Relaxed crystal structures

Pb2(BO3)Br (P321), relaxed in PBE:
{"group": "P321", "cell": {"a": 5.057, "c": 6.901}, "sites": [["Pb", "2d", "1/3", "2/3", 0.2074], ["B", "1a", 0, 0, 0], ["O", "3e", 0.2744, 0, 0], ["Br", "1b", 0, 0, 0.5]]}

BaBiO2Br (Cmcm), relaxed in PBE:
{"group": "Cmcm", "cell": {"a": 6.034, "b": 13.751, "c": 5.833}, "sites": [["Ba", "4c", 0, 0.3904, 0.25], ["Bi", "4c", 0, 0.0718, 0.25], ["Br", "4c", 0, 0.7457, 0.25], ["O", "8e", 0.2266, 0, 0]]}

ErOBr (P4/nmm), relaxed in PBE:
{"group": "P4/nmm", "origin": 2, "cell": {"a": 3.808, "c": 9.49}, "sites": [["Er", "2c", 0.25, 0.25, 0.118], ["O", "2a", 0.75, 0.25, 0], ["Br", "2c", 0.25, 0.25, 0.7045]]}

Ho2O2BrCl (Pmma), relaxed in PBE:
{"group": "Pmma", "cell": {"a": 5.371, "b": 5.369, "c": 9.151}, "sites": [["Ho", "2e", 0.25, 0, 0.1253], ["Ho", "2f", 0.25, 0.5, 0.8759], ["O", "4g", 0, 0.249, 0], ["Br", "2e", 0.25, 0, 0.6895], ["Cl", "2f", 0.25, 0.5, 0.2868]]}

Dy2O2BrCl (P4/nmm), relaxed in PBE:
{"group": "P4/nmm", "origin": 2, "cell": {"a": 3.864, "c": 16.321}, "sites": [["O", "4f", 0.75, 0.25, 0.2122], ["Dy", "2c", 0.25, 0.25, 0.2816], ["Dy", "2c", 0.25, 0.25, 0.8576], ["Cl", "2c", 0.25, 0.25, 0.057], ["Br", "2c", 0.25, 0.25, 0.6157]]}

ErOBr (R-3m), relaxed in PBE:
{"group": "R-3m", "cell": {"a": 3.808, "c": 32.656}, "sites": [["Er", "6c", 0, 0, 0.1237], ["O", "6c", 0, 0, 0.1926], ["Br", "6c", 0, 0, 0.3981]]}

TmOBr (P4/nmm), relaxed in PBE:
{"group": "P4/nmm", "origin": 2, "cell": {"a": 3.787, "c": 9.513}, "sites": [["Tm", "2c", 0.25, 0.25, 0.1166], ["O", "2a", 0.75, 0.25, 0], ["Br", "2c", 0.25, 0.25, 0.7061]]}

Ho3O3Br2Cl (P4/nmm), relaxed in PBE:
{"group": "P4/nmm", "origin": 2, "cell": {"a": 3.829, "c": 26.057}, "sites": [["O", "2a", 0.75, 0.25, 0], ["O", "4f", 0.75, 0.25, 0.3632], ["Ho", "2c", 0.25, 0.25, 0.0433], ["Ho", "2c", 0.25, 0.25, 0.4067], ["Ho", "2c", 0.25, 0.25, 0.6801], ["Br", "2c", 0.25, 0.25, 0.8922], ["Br", "2c", 0.25, 0.25, 0.2554], ["Cl", "2c", 0.25, 0.25, 0.5389]]}

Sm3O4Br (P4/mmm), relaxed in PBE:
{"group": "P4/mmm", "cell": {"a": 4.009, "c": 9.373}, "sites": [["Sm", "1a", 0, 0, 0], ["Sm", "2h", 0.5, 0.5, 0.2566], ["O", "4i", 0, 0.5, 0.1523], ["Br", "1b", 0, 0, 0.5]]}
